Relaxed structures from a DFT study of interstitial H near the interface of Al2O3 on As-terminated In0.5Ga0.5As(001)

They can include metastable forms and reference structures, such as a clean host or a free molecule. Learned potentials proposed many of the starting structures, and made any amorphous part.

A periodic cell (Al58As56Ga24H5In24O81, net moment 1 μB), relaxed in HSE06:
248
Lattice="11.849 0 0 0 11.7451 0 -0.5169 -0.4714 31.2563" pbc="T T T"
As 4.055 4.769 0.118
As 0.974 0.69 0.234
As 8.061 1.423 0.348
As 8.178 7.677 0.283
As 10.681 4.743 0.397
H 5.248 5.68 0.356
As 0.667 6.408 0.473
As 3.538 9.331 0.602
As 9.736 9.538 0.682
H 8.914 2.583 0.809
In 5.828 2.816 1.365
In 5.86 8.682 1.533
In 0.034 2.693 1.593
Ga 2.736 11.45 1.599
Ga 2.646 5.703 1.893
Ga 9.049 5.846 1.872
In 11.812 8.496 1.907
Ga 8.841 11.47 1.987
As 4.229 1.3 2.929
As 7.41 4.264 2.999
As 10.248 1.314 3.235
As 4.251 7.153 3.156
As 1.474 4.086 3.3
As 1.48 10.078 3.291
As 7.308 10.055 3.277
As 10.194 7.21 3.51
Ga 2.947 2.678 4.63
Ga 8.736 2.762 4.577
In 5.787 5.62 4.608
In 5.715 11.642 4.609
Ga 2.886 8.595 4.675
In -0.078 5.592 4.795
Ga 8.707 8.647 4.807
In 11.73 11.53 4.756
As 1.537 1.263 6.14
As 7.369 1.308 6.083
As 4.243 4.161 6.139
As 4.203 10.121 6.131
As 10.07 4.173 6.159
As 1.511 7.144 6.164
As 7.322 7.117 6.152
As 10.103 10.106 6.217
In -0.113 2.723 7.583
In 5.817 2.73 7.643
Ga 2.855 5.655 7.589
Ga 8.723 5.689 7.614
In -0.121 8.6 7.636
In 5.777 8.64 7.619
Ga 2.846 11.545 7.641
Ga 8.727 11.602 7.602
As 4.21 1.27 9.116
As 10.116 1.29 9.062
As 1.453 4.228 9.057
As 7.367 4.244 9.108
As 4.182 7.14 9.061
As 10.091 7.155 9.091
As 1.46 10.091 9.102
As 7.374 10.129 9.075
Ga 2.82 2.771 10.53
Ga 8.768 2.776 10.52
In 11.673 5.659 10.544
Ga 2.815 8.582 10.542
In -0.15 11.572 10.548
In 5.742 5.701 10.576
Ga 8.736 8.67 10.554
In 5.809 11.565 10.606
As 1.412 1.357 11.989
As 7.401 1.373 12.022
As 10.113 4.178 12.048
As 1.396 7.139 12.003
As 7.331 7.201 12.005
As 4.219 10.021 11.994
As 10.113 10.136 12.042
As 4.158 4.216 12.058
Ga 2.824 -0.178 13.298
Ga 8.685 5.686 13.397
Ga 8.795 -0.045 13.484
In 5.823 2.813 13.55
Ga 2.702 5.646 13.487
In -0.156 8.629 13.502
In -0.139 2.763 13.604
In 5.78 8.612 13.599
As 4.156 1.238 14.791
As 1.446 10.236 14.811
As 4.032 7.099 14.939
As 9.993 7.126 14.864
As 7.428 10.255 14.889
As 7.328 4.407 15.049
As 1.397 4.235 15.145
As 10.148 1.329 15.151
Ga 2.864 8.849 16.268
Ga 8.803 8.768 16.305
In 5.641 -0.211 16.357
Ga 2.788 2.512 16.413
Ga 8.712 2.93 16.465
In 11.536 5.781 16.483
In -0.066 -0.241 16.605
In 5.535 5.707 16.583
As 0.755 7.976 17.488
As 6.585 7.975 17.5
H 8.427 0.332 17.738
As 2.135 0.568 17.792
As 7.317 1.367 17.752
As 4.561 3.506 17.771
As 4.683 9.6 17.848
As 10.657 9.466 17.908
As 9.97 4.537 18.242
H 1.079 7.686 18.939
Al 2.989 3.988 19.433
O 9.588 -0.207 19.733
O 1.388 4.696 19.739
O 6.864 5.936 19.829
O -0.028 1.993 19.945
Al -0.186 3.779 19.856
Al 6.899 7.883 19.9
Al 8.617 5.753 19.979
Al 1.544 1.083 20.073
Al 7.444 1.774 20.175
O 6.923 9.656 20.176
O 4.51 0.398 20.303
O 8.752 7.529 20.4
Al 10.377 1.09 20.49
O 9.105 2.373 20.515
O 3.802 5.208 20.542
Al 8.312 10.712 20.505
Al 5.61 10.863 20.61
Al 4.487 2.013 20.734
O 2.723 2.535 20.651
O 6.091 2.832 20.696
O 7.107 0.203 20.94
Al 5.455 5.79 20.869
Al 2.111 5.884 21.024
O 5.43 7.556 21.073
O 1.089 -0.08 21.277
O 2.612 7.565 21.386
O 11.128 3.892 21.583
O 8.725 5.001 21.609
O 0.37 6.425 21.572
Al 9.806 8.298 21.664
O -0.343 8.926 21.834
O 9.102 9.93 21.88
Al 9.305 3.357 22.011
Al 4.12 8.363 21.991
O 4.71 10.082 21.999
O 10.464 0.793 22.27
Al 6.161 3.366 22.448
O 6.217 5.167 22.395
Al 1.055 7.893 22.361
Al 0.599 10.44 22.361
O 4.402 2.703 22.474
O 1.971 4.807 22.48
Al 0.169 5.028 22.607
O 7.772 2.59 22.657
Al 2.699 3.237 22.697
Al 7.896 5.938 22.923
O 9.245 7.216 22.986
O 1.891 9.44 23.011
Al 9.686 10.918 23.225
Al 11.393 1.902 23.302
O 1.22 2.481 23.271
Al 4.761 11.028 23.563
O 10.075 3.043 23.663
O 4.075 7.763 23.696
O 5.859 0.79 23.765
O 11.364 10.775 23.812
O 8.443 0.104 24.046
O 3.509 0.57 24.095
Al 7.418 1.555 24.056
O 1.213 7.329 24.053
O 7.055 7.105 24.207
O 6.099 3.183 24.302
O 11.407 5.221 24.287
Al 4.611 1.99 24.441
O 8.284 4.899 24.393
O 6.095 10.059 24.354
Al 2.547 8.608 24.53
O 8.998 9.504 24.509
O 3.205 3.346 24.585
Al 8.757 7.781 24.61
Al 5.362 7.215 24.76
O 3.725 10.018 24.821
Al 9.935 4.329 24.881
O -0.04 1.45 24.97
Al 7.664 10.513 24.954
Al 6.655 4.644 25.116
Al 1.501 2.449 25.161
O 5.097 5.51 25.26
Al 0.796 6.116 25.285
Al -0.16 -0.222 25.379
Al 2.983 -0.243 25.638
Al 3.562 4.663 25.779
O 7.81 1.687 25.886
O 2.458 5.965 25.901
O 1.322 10.806 25.923
O 9.51 7.055 25.96
Al 5.272 9.889 25.965
O 2.425 1.363 26.238
O 0.949 3.758 26.174
O 4.91 2.057 26.279
O 5.29 8.133 26.279
O 2.185 8.5 26.282
O 9.819 3.488 26.431
O 10.304 0.117 26.473
Al 9.466 1.711 26.606
O 7.058 10.284 26.584
O 6.804 4.125 26.768
O 4.382 11.175 26.835
Al 6.501 2.374 26.886
O 0.267 6.763 26.851
Al 10.572 7.599 27.211
O 11.115 9.302 27.24
Al 1.105 9.616 27.319
O 3.404 3.917 27.426
Al 2.108 7.052 27.429
Al 3.427 2.1 27.503
Al 1.087 3.725 27.916
Al 5.182 7.68 28.013
Al 10.593 10.869 27.965
O 3.79 6.616 28.2
Al 7.644 10.079 28.245
Al 9.654 3.769 28.287
Al 6.723 4.928 28.335
O 9.293 1.999 28.367
O 6.57 6.66 28.403
O 8.361 8.541 28.429
O 0.428 11.174 28.361
O 1.784 2.176 28.573
O 6.817 2.156 28.609
O 11.325 4.157 28.627
O 1.631 5.379 28.644
O 1.752 8.51 28.627
Al 4.708 11.29 28.597
O 4.696 9.23 28.731
O 9.01 11.173 28.668
O 8.432 4.976 28.755
O 10.327 6.812 28.806
O 4.382 1.407 28.854
Al 3.549 4.999 28.934
O 6.507 11.27 28.971
O 5.319 4.248 29.133
Al 8.422 6.92 29.091
Al 7.964 0.857 29.194
O 2.952 11.084 29.155
Al 1.522 0.502 29.329
Al -0.111 5.774 29.312
Al 3.053 9.321 29.549
Al 5.433 2.539 29.74
H 9.501 9.466 30.518

A periodic cell (Al58As56Ga24H5In24O81, charge -1), relaxed in HSE06:
248
Lattice="11.849 0 0 0 11.7451 0 -0.5169 -0.4714 31.2563" pbc="T T T"
As 1.429 7.239 0.063
As 0.932 0.771 0.208
As 4.162 4.724 0.208
As 7.835 1.944 0.254
As 8.072 7.782 0.291
As 10.388 4.734 0.435
H 5.259 5.767 0.367
As 3.597 9.569 0.683
As 9.62 9.675 0.661
In -0.025 2.781 1.544
In 5.845 8.81 1.599
Ga 2.703 11.626 1.626
In 5.695 3.04 1.68
In 0.004 8.591 1.742
Ga 2.596 5.902 1.76
Ga 8.515 11.702 1.757
Ga 8.911 6.032 1.906
As 4.136 1.413 3.057
As 10.079 1.42 3.078
As 7.376 4.45 3.14
As 4.206 7.261 3.147
As 1.415 4.261 3.192
As 1.403 10.211 3.257
As 7.283 10.203 3.286
As 10.224 7.365 3.431
Ga 2.825 2.848 4.633
Ga 8.713 2.87 4.571
Ga 2.822 8.722 4.622
In 11.607 11.672 4.632
In 5.664 -0.022 4.653
In 11.728 5.709 4.746
In 5.708 5.797 4.674
Ga 8.725 8.782 4.766
As 1.423 1.373 6.092
As 7.336 1.415 6.085
As 10.049 4.284 6.145
As 1.472 7.248 6.138
As 7.321 7.267 6.147
As 4.138 10.203 6.14
As 4.168 4.284 6.152
As 10.085 10.238 6.202
Ga 2.768 -0.088 7.596
Ga 8.69 -0.043 7.594
In 5.765 2.835 7.622
In 11.69 2.829 7.583
Ga 2.801 5.771 7.591
Ga 8.69 5.792 7.595
In 11.698 8.707 7.603
In 5.746 8.75 7.617
As 4.159 1.359 9.086
As 10.082 1.381 9.062
As 1.418 4.319 9.059
As 7.334 4.335 9.091
As 4.157 7.233 9.057
As 10.067 7.252 9.073
As 1.425 10.184 9.09
As 7.347 10.225 9.079
In 11.664 -0.092 10.54
Ga 2.789 2.853 10.52
Ga 8.729 2.858 10.51
In 11.635 5.746 10.531
Ga 2.788 8.671 10.527
Ga 8.708 8.747 10.544
In 5.764 -0.087 10.582
In 5.711 5.781 10.567
As 1.393 1.423 11.984
As 7.374 1.44 12.012
As 10.089 4.248 12.036
As 1.377 7.208 11.988
As 7.316 7.265 12.001
As 4.201 10.096 11.981
As 10.094 10.199 12.039
As 4.142 4.281 12.053
Ga 2.804 -0.119 13.291
Ga 8.666 5.741 13.396
Ga 8.767 0.01 13.474
In 5.804 2.872 13.549
Ga 2.682 5.711 13.473
In -0.177 8.679 13.494
In -0.162 2.828 13.589
In 5.763 8.682 13.582
As 4.154 1.276 14.785
As 1.439 10.272 14.798
As 4.021 7.161 14.92
As 9.986 7.164 14.868
As 7.417 10.301 14.89
As 10.134 1.375 15.134
As 1.389 4.283 15.13
As 7.327 4.448 15.051
Ga 8.793 8.803 16.302
Ga 2.861 8.896 16.271
In 5.634 -0.171 16.369
Ga 2.789 2.557 16.397
Ga 8.707 2.958 16.472
In 11.532 5.81 16.485
In -0.08 -0.208 16.577
In 5.515 5.752 16.552
As 0.753 8.009 17.482
As 6.592 7.987 17.509
H 8.437 0.351 17.737
As 2.129 0.583 17.745
As 4.583 3.55 17.721
As 7.326 1.386 17.77
As 10.655 9.5 17.897
As 4.7 9.62 17.859
As 10.014 4.512 18.251
H 1.075 7.721 18.934
Al 3.031 3.921 19.434
O 9.61 -0.248 19.751
O 1.43 4.639 19.753
O 6.896 5.882 19.823
Al -0.144 3.731 19.874
Al 6.927 7.824 19.909
Al 1.577 1.029 20.05
O 0.001 1.944 19.957
Al 8.649 5.698 19.987
Al 7.462 1.729 20.209
O 6.958 9.592 20.201
O 4.527 0.313 20.328
O 8.786 7.468 20.417
Al 10.409 1.043 20.508
O 9.136 2.326 20.523
Al 8.346 10.652 20.521
O 2.764 2.445 20.563
O 3.84 5.13 20.565
Al 5.639 10.791 20.627
O 6.071 2.754 20.721
Al 4.478 1.914 20.799
O 7.134 0.143 20.941
Al 5.491 5.722 20.874
Al 2.151 5.8 21.048
O 5.462 7.488 21.08
O 1.142 -0.147 21.257
O 2.65 7.483 21.401
O 11.161 3.848 21.596
O 8.757 4.949 21.615
O 0.409 6.358 21.593
Al 9.858 8.224 21.677
O -0.291 8.864 21.837
O 9.154 9.854 21.877
Al 9.344 3.309 22.018
Al 4.151 8.284 22.014
O 4.741 9.998 22.009
O 10.513 0.736 22.285
O 6.256 5.101 22.399
Al 1.099 7.825 22.376
Al 0.67 10.376 22.357
O 4.38 2.633 22.508
Al 6.169 3.303 22.462
O 1.995 4.73 22.509
O 7.795 2.534 22.634
Al 0.198 4.973 22.642
Al 2.719 3.2 22.872
Al 7.941 5.886 22.937
O 9.323 7.139 23.01
O 1.945 9.364 23.022
Al 9.749 10.825 23.225
Al 11.411 1.824 23.362
O 1.237 2.405 23.378
Al 4.789 10.931 23.574
O 5.892 0.71 23.703
O 10.105 2.988 23.671
O 4.121 7.682 23.713
O 11.429 10.715 23.808
O 8.468 -0.004 23.985
Al 7.466 1.453 23.999
O 3.541 0.458 24.117
O 1.24 7.261 24.065
O 7.123 7.06 24.206
O 6.117 3.105 24.3
O -0.386 5.144 24.332
Al 4.644 1.874 24.443
O 8.322 4.835 24.398
O 6.131 9.973 24.357
O 9.062 9.421 24.522
Al 8.841 7.695 24.649
Al 2.582 8.513 24.573
O 3.242 3.263 24.652
Al 5.43 7.169 24.772
O 3.765 9.915 24.847
Al 9.974 4.27 24.902
Al 7.711 10.427 24.938
O -0.079 1.365 25.049
Al 6.689 4.57 25.106
O 5.155 5.461 25.228
Al 1.48 2.36 25.294
Al 0.836 6.087 25.335
Al -0.126 -0.337 25.41
Al 3.02 -0.352 25.676
O 7.912 1.623 25.789
Al 3.652 4.602 25.806
O 2.482 5.834 25.916
O 1.353 10.675 25.94
O 9.573 6.96 26.009
Al 5.325 9.817 25.986
O 4.975 1.835 26.231
O 2.454 1.247 26.281
O 0.941 3.621 26.338
O 5.38 8.064 26.307
O 2.201 8.338 26.312
O 9.877 3.4 26.43
O 10.305 -0.055 26.473
Al 9.547 1.594 26.576
O 7.1 10.283 26.568
O 6.81 4.022 26.74
Al 6.559 2.257 26.76
O 0.299 6.629 26.925
O 4.397 11.048 26.873
Al 10.621 7.427 27.328
Al 1.147 9.461 27.345
O 3.721 3.793 27.377
O 11.142 9.15 27.35
Al 3.495 2.018 27.516
Al 2.129 6.834 27.571
Al 5.243 7.592 28.044
Al 10.62 10.751 28.003
Al 1.043 3.712 28.085
Al 9.688 3.648 28.247
O 3.904 6.489 28.224
Al 7.633 10.044 28.243
O 9.396 1.874 28.341
O 6.915 2.004 28.432
Al 6.764 4.739 28.353
O 6.586 6.48 28.42
O 8.196 8.468 28.411
O 0.45 11.103 28.365
O 1.858 2.137 28.609
O 1.905 5.165 28.621
Al 4.731 11.195 28.633
O 1.831 8.415 28.659
O 9.035 11.08 28.715
O 11.281 4.136 28.816
O 8.453 4.795 28.768
O 4.73 9.132 28.78
O 4.443 1.303 28.867
Al 3.672 4.827 28.914
O 10.144 6.741 28.93
O 6.522 11.194 28.99
Al 8.296 6.879 29.101
Al 8.003 0.782 29.205
O 2.962 11.015 29.155
Al 1.549 0.45 29.311
O 5.449 4.03 29.259
Al 3.084 9.257 29.586
Al 5.655 2.282 29.698
Al 11.103 5.575 29.975
H 9.38 9.475 30.465
H 8.797 3.389 31.059

A periodic cell (Al58As56Ga24H5In24O81, charge -1), relaxed in HSE06:
248
Lattice="11.849 0 0 0 11.7451 0 -0.5169 -0.4714 31.2563" pbc="T T T"
As 3.927 4.771 0.029
As 1.002 0.657 0.26
As 8.205 7.623 0.304
As 8.319 1.318 0.403
As 10.672 4.682 0.414
H 5.243 5.452 0.355
As 0.627 6.367 0.471
As 3.585 9.336 0.595
As 9.791 9.457 0.696
H 9.276 2.415 0.799
In 6.049 2.649 1.202
In 5.904 8.66 1.532
In 0.076 2.661 1.629
Ga 2.806 11.457 1.606
Ga 2.668 5.729 1.819
Ga 9.065 5.782 1.9
In 0.012 8.453 1.92
Ga 8.978 11.398 2.013
As 4.331 1.303 2.894
As 7.436 4.181 2.983
As 4.283 7.137 3.144
As 10.324 1.275 3.305
As 1.537 4.096 3.281
As 7.365 10.034 3.279
As 1.531 10.056 3.286
As 10.224 7.174 3.518
Ga 3.017 2.665 4.582
Ga 8.777 2.736 4.582
In 5.825 5.576 4.563
In 5.754 11.62 4.588
Ga 2.934 8.575 4.67
In -0.035 5.559 4.788
Ga 8.738 8.615 4.807
In -0.046 11.49 4.793
As 1.609 1.256 6.136
As 7.403 1.279 6.087
As 4.281 4.147 6.13
As 7.349 7.078 6.14
As 4.248 10.105 6.132
As 10.109 4.153 6.169
As 1.546 7.125 6.16
As 10.139 10.074 6.227
In -0.067 2.697 7.567
In 5.851 2.711 7.629
Ga 2.89 5.636 7.578
Ga 8.758 5.671 7.609
In -0.086 8.572 7.635
In 5.813 8.61 7.603
Ga 2.897 11.534 7.637
Ga 8.762 11.579 7.597
As 4.246 1.261 9.124
As 10.151 1.275 9.058
As 1.485 4.209 9.054
As 7.396 4.228 9.106
As 4.211 7.125 9.06
As 10.118 7.138 9.098
As 1.494 10.079 9.097
As 7.402 10.106 9.073
Ga 2.848 2.758 10.528
Ga 8.796 2.761 10.512
In -0.148 5.638 10.536
Ga 2.842 8.569 10.534
In -0.122 11.556 10.54
In 5.768 5.684 10.569
Ga 8.762 8.656 10.552
In 5.841 11.547 10.6
As 1.432 1.347 11.99
As 7.426 1.361 12.021
As 10.133 4.166 12.048
As 1.417 7.127 11.999
As 7.351 7.189 12.005
As 4.241 10.014 11.993
As 10.135 10.129 12.042
As 4.178 4.208 12.06
Ga 2.842 -0.187 13.296
Ga 8.703 5.676 13.395
Ga 8.816 -0.052 13.483
In 5.841 2.802 13.544
Ga 2.719 5.638 13.485
In -0.137 8.616 13.493
In -0.124 2.752 13.602
In 5.799 8.604 13.593
As 4.168 1.235 14.791
As 1.456 10.229 14.806
As 4.045 7.097 14.934
As 10.007 7.122 14.862
As 7.444 10.25 14.888
As 7.338 4.402 15.047
As 1.407 4.229 15.145
As 10.158 1.327 15.157
Ga 2.875 8.846 16.26
Ga 8.816 8.764 16.303
In 5.655 -0.215 16.353
Ga 2.796 2.506 16.413
Ga 8.716 2.929 16.469
In 11.543 5.776 16.483
In -0.056 -0.247 16.599
In 5.543 5.706 16.578
As 0.765 7.972 17.487
As 6.592 7.977 17.5
H 8.426 0.34 17.756
As 2.135 0.565 17.795
As 7.314 1.373 17.759
As 4.557 3.518 17.774
As 4.687 9.6 17.842
As 10.668 9.462 17.907
As 9.957 4.551 18.245
H 1.089 7.683 18.938
Al 2.976 3.997 19.429
O 9.583 -0.2 19.736
O 1.374 4.708 19.732
O 6.851 5.949 19.832
O -0.044 2.007 19.938
Al -0.2 3.793 19.856
Al 6.887 7.896 19.902
Al 8.603 5.767 19.989
Al 1.528 1.097 20.069
Al 7.426 1.788 20.185
O 6.911 9.671 20.178
O 4.504 0.409 20.308
O 8.739 7.544 20.402
Al 10.363 1.103 20.494
O 9.087 2.385 20.519
O 3.785 5.224 20.534
Al 8.302 10.725 20.508
O 2.708 2.541 20.623
Al 5.603 10.877 20.626
Al 4.465 2.024 20.74
O 6.072 2.841 20.701
O 7.099 0.215 20.948
Al 5.438 5.805 20.868
Al 2.094 5.9 21.015
O 5.413 7.572 21.069
O 1.065 -0.063 21.275
O 2.596 7.582 21.376
O 11.109 3.908 21.579
O 8.707 5.016 21.619
O 0.352 6.443 21.556
Al 9.788 8.313 21.671
O 11.486 8.943 21.828
O 9.085 9.945 21.886
Al 9.283 3.369 22.017
Al 4.103 8.378 21.993
O 4.696 10.095 22.006
O 10.448 0.811 22.272
Al 1.038 7.913 22.346
O 6.194 5.18 22.391
Al 0.573 10.459 22.363
O 4.374 2.729 22.469
Al 6.138 3.381 22.452
O 1.951 4.833 22.475
Al 0.146 5.05 22.6
O 7.75 2.605 22.663
Al 2.685 3.274 22.731
Al 7.869 5.95 22.936
O 9.222 7.234 22.99
O 1.871 9.46 23.002
Al 9.654 10.929 23.242
Al 11.376 1.921 23.302
O 1.199 2.513 23.269
Al 4.737 11.047 23.572
O 10.056 3.061 23.664
O 4.053 7.773 23.693
O 5.832 0.813 23.765
O 11.337 10.785 23.816
O 1.19 7.348 24.032
O 8.418 0.134 24.056
O 3.486 0.59 24.1
Al 7.385 1.582 24.076
O 7.026 7.131 24.188
O 6.076 3.197 24.301
O 11.373 5.245 24.273
O 8.254 4.913 24.407
O 6.073 10.089 24.363
Al 4.588 2.008 24.464
Al 2.522 8.624 24.529
O 8.965 9.533 24.507
O 3.186 3.373 24.59
Al 8.719 7.809 24.607
Al 5.339 7.221 24.759
O 3.699 10.033 24.819
Al 9.913 4.34 24.89
O -0.051 1.458 24.957
Al 7.637 10.546 24.972
Al 6.635 4.634 25.15
Al 1.471 2.468 25.165
O 5.083 5.517 25.273
Al 0.768 6.139 25.266
Al -0.185 -0.206 25.384
Al 2.96 -0.224 25.645
Al 3.535 4.687 25.798
O 7.758 1.691 25.913
O 2.428 5.988 25.875
O 1.299 10.828 25.928
O 9.455 7.089 25.965
Al 5.249 9.902 25.973
O 2.403 1.387 26.232
O 0.904 3.783 26.158
O 4.878 2.1 26.291
O 5.276 8.144 26.268
O 2.152 8.52 26.277
O 9.785 3.494 26.434
O 10.276 0.143 26.468
Al 9.417 1.722 26.628
O 7.03 10.294 26.595
O 6.787 4.119 26.796
O 0.223 6.803 26.805
O 4.363 11.198 26.827
Al 6.461 2.372 26.953
Al 10.539 7.621 27.202
O 11.082 9.326 27.232
Al 1.076 9.637 27.325
O 3.324 3.948 27.438
Al 2.065 7.065 27.423
Al 3.378 2.132 27.517
Al 1.069 3.765 27.903
Al 5.161 7.688 28.003
Al 10.56 10.89 27.964
O 3.759 6.642 28.157
Al 9.629 3.777 28.309
Al 7.605 10.093 28.263
O 9.26 2.014 28.38
Al 6.691 4.925 28.366
O 6.54 6.661 28.406
O 0.393 11.195 28.362
O 8.312 8.553 28.452
Al 4.677 -0.422 28.597
O 1.732 2.192 28.562
O 11.301 4.176 28.623
O 1.569 5.455 28.598
O 1.72 8.528 28.625
O 8.974 11.186 28.649
O 6.778 2.16 28.674
O 4.674 9.242 28.705
O 4.338 1.421 28.833
O 8.408 4.987 28.766
O 10.3 6.831 28.793
Al 3.511 5.059 28.962
O 6.47 11.283 28.99
O 5.267 4.257 29.116
Al 8.393 6.926 29.099
O 2.92 11.088 29.137
Al 7.936 0.862 29.24
Al 1.496 0.517 29.336
Al -0.145 5.795 29.317
Al 3.038 9.327 29.539
Al 5.34 2.56 29.802
H 9.53 9.421 30.537

A periodic cell (Al58As56Ga24H4In24O81), relaxed in r2SCAN:
247
Lattice="11.849 0 0 0 11.7451 0 -0.5169 -0.4714 31.2563" pbc="T T T"
As 0.871 0.733 0.172
As 4.159 4.723 0.225
As 10.466 4.744 0.23
As 8.033 7.741 0.247
As 7.935 2.064 0.255
H 5.287 5.727 0.414
As 1.52 7.386 0.4
As 3.358 9.275 0.552
As 9.55 9.671 0.647
In 11.78 2.818 1.453
In 5.726 8.579 1.642
Ga 8.476 0 1.711
In 5.668 2.944 1.661
Ga 2.449 11.44 1.679
Ga 8.975 5.925 1.753
Ga 2.703 5.818 1.924
In 11.66 8.632 1.948
As 4.057 1.269 2.969
As 10.074 1.415 3.047
As 7.38 4.399 3.072
As 1.387 4.193 3.195
As 7.183 10.187 3.179
As 4.204 7.184 3.321
As 1.325 10.148 3.418
As 10.09 7.232 3.461
Ga 8.685 2.836 4.542
In 5.616 -0.058 4.638
Ga 2.798 2.759 4.598
In 11.536 -0.029 4.698
In 5.789 5.682 4.735
Ga 2.798 8.673 4.746
Ga 8.629 8.746 4.714
In 11.702 5.648 4.76
As 1.414 1.352 6.12
As 7.311 1.374 6.055
As 4.148 4.194 6.127
As 10.011 4.231 6.146
As 1.427 7.185 6.171
As 7.304 7.247 6.176
As 4.126 10.18 6.177
As 10.007 10.187 6.165
Ga 8.647 -0.087 7.583
In 5.748 2.776 7.63
In 11.661 2.803 7.609
Ga 2.787 5.698 7.588
Ga 8.681 5.76 7.605
In 11.639 8.678 7.605
Ga 2.744 11.623 7.625
In 5.718 8.709 7.659
As 10.046 1.33 9.05
As 4.137 1.317 9.1
As 1.406 4.281 9.071
As 7.317 4.297 9.08
As 4.122 7.173 9.056
As 10.04 7.213 9.086
As 1.391 10.144 9.082
As 7.328 10.194 9.09
In 11.638 -0.126 10.545
Ga 2.773 2.814 10.532
Ga 8.71 2.821 10.503
In 11.623 5.717 10.548
Ga 2.755 8.625 10.522
In 5.745 -0.123 10.608
In 5.695 5.739 10.574
Ga 8.686 8.716 10.557
As 1.377 1.386 11.982
As 7.363 1.415 12.013
As 10.068 4.207 12.03
As 1.363 7.179 11.998
As 7.299 7.23 12.001
As 4.168 10.049 11.975
As 10.07 10.167 12.041
As 4.121 4.244 12.056
Ga 2.785 -0.157 13.292
Ga 8.656 5.71 13.394
Ga 8.754 -0.014 13.476
Ga 2.67 5.678 13.477
In -0.192 8.658 13.506
In -0.175 2.796 13.594
In 5.794 2.846 13.559
In 5.743 8.647 13.589
As 4.138 1.242 14.776
As 1.424 10.253 14.808
As 4.003 7.121 14.924
As 9.967 7.136 14.863
As 7.407 10.277 14.881
As 10.121 1.344 15.137
As 1.384 4.252 15.128
As 7.322 4.425 15.051
Ga 8.777 8.779 16.301
Ga 2.851 8.867 16.267
In 5.623 -0.199 16.371
Ga 2.785 2.525 16.396
Ga 8.699 2.932 16.468
In 11.525 5.787 16.48
In -0.095 -0.231 16.607
In 5.516 5.728 16.566
As 0.753 7.979 17.491
As 6.59 7.971 17.508
H 8.427 0.327 17.735
As 4.568 3.524 17.725
As 2.121 0.577 17.762
As 7.321 1.367 17.769
As 10.634 9.464 17.911
As 4.672 9.598 17.859
As 10.001 4.508 18.247
H 1.073 7.689 18.944
Al 3.03 3.948 19.429
O 9.635 -0.236 19.742
O 1.429 4.666 19.744
O 6.901 5.894 19.818
Al -0.144 3.755 19.863
Al 6.939 7.844 19.905
O 0.014 1.969 19.954
Al 8.654 5.711 19.979
Al 1.589 1.061 20.06
Al 7.478 1.752 20.201
O 6.968 9.619 20.176
O 4.551 0.349 20.305
O 8.791 7.485 20.416
Al 10.422 1.063 20.499
O 9.149 2.345 20.518
Al 8.363 10.669 20.512
O 2.767 2.481 20.59
O 3.845 5.156 20.554
Al 5.66 10.825 20.625
O 6.099 2.793 20.708
Al 4.501 1.955 20.773
Al 5.498 5.746 20.873
O 7.158 0.168 20.952
Al 2.155 5.834 21.036
O 5.476 7.516 21.075
O 1.165 -0.111 21.27
O 2.66 7.514 21.392
O 11.168 3.868 21.592
O 8.767 4.971 21.611
O 0.408 6.391 21.584
Al 9.877 8.243 21.669
O -0.275 8.901 21.831
O 9.156 9.869 21.878
Al 9.355 3.332 22.017
Al 4.164 8.317 22.001
O 4.761 10.032 22.003
O 10.519 0.758 22.279
O 6.264 5.134 22.403
Al 1.109 7.857 22.369
Al 0.689 10.408 22.36
O 4.408 2.659 22.495
Al 6.187 3.334 22.457
O 2.002 4.761 22.501
O 7.81 2.561 22.635
Al 0.2 5.002 22.63
Al 2.729 3.215 22.821
Al 7.956 5.917 22.93
O 9.35 7.161 23.011
O 1.969 9.396 23.018
Al 9.764 10.857 23.21
Al 11.422 1.853 23.354
O 1.253 2.421 23.354
Al 4.815 10.967 23.566
O 5.913 0.74 23.705
O 10.113 3.012 23.68
O 4.136 7.715 23.704
O 11.441 10.74 23.805
O 8.493 0.022 23.992
Al 7.494 1.478 23.999
O 3.554 0.496 24.109
O 1.257 7.292 24.062
O 7.139 7.097 24.202
O 6.126 3.139 24.301
O -0.379 5.17 24.323
Al 4.66 1.912 24.429
O 8.332 4.864 24.396
O 6.16 10.007 24.36
O 9.091 9.444 24.541
O 3.254 3.286 24.633
Al 8.86 7.719 24.65
Al 2.61 8.546 24.557
Al 5.446 7.205 24.766
O 3.791 9.955 24.842
Al 9.982 4.302 24.914
O -0.06 1.402 25.046
Al 7.741 10.452 24.953
Al 6.7 4.603 25.102
O 5.166 5.498 25.233
Al 1.509 2.386 25.267
Al 0.849 6.096 25.312
Al -0.121 -0.301 25.4
Al 3.03 -0.319 25.663
O 7.941 1.661 25.791
Al 3.665 4.624 25.788
O 2.499 5.862 25.913
O 1.364 10.703 25.913
O 9.578 6.965 26.016
Al 5.34 9.859 25.982
O 4.988 1.861 26.234
O 2.467 1.275 26.286
O 0.979 3.658 26.312
O 5.384 8.105 26.304
O 2.25 8.376 26.305
O 10.326 -0.009 26.485
O 9.896 3.452 26.458
Al 9.579 1.652 26.585
O 7.115 10.322 26.587
O 6.808 4.048 26.739
Al 6.581 2.281 26.754
O 0.322 6.668 26.899
O 4.391 11.067 26.899
Al 10.643 7.469 27.306
O 11.153 9.194 27.307
Al 1.147 9.481 27.294
O 3.708 3.827 27.382
Al 3.526 2.04 27.51
Al 2.14 6.865 27.531
Al 5.246 7.623 28.03
Al 10.649 10.788 28
Al 1.083 3.73 28.057
O 3.9 6.528 28.225
Al 9.715 3.7 28.308
Al 6.767 4.8 28.329
Al 7.673 10.063 28.257
O 9.429 1.915 28.363
O 6.94 2.022 28.429
O 6.592 6.537 28.398
O 8.276 8.486 28.394
O 0.5 11.114 28.352
O 1.878 2.152 28.623
O 1.79 8.424 28.634
O 8.473 4.912 28.7
O 1.894 5.209 28.655
O 9.07 11.108 28.733
Al 4.764 11.23 28.65
O 11.344 4.202 28.764
O 4.735 9.147 28.806
O 4.473 1.338 28.879
Al 3.679 4.866 28.915
O 10.247 6.808 28.946
O 6.547 11.2 29.028
Al 8.35 6.874 29.056
Al 8.058 0.826 29.216
Al 1.575 0.462 29.319
O 5.461 4.079 29.256
O 3.014 11.034 29.254
Al 3.068 9.251 29.509
Al 5.694 2.332 29.695
Al 11.259 5.647 29.906
H 9.458 9.392 30.473
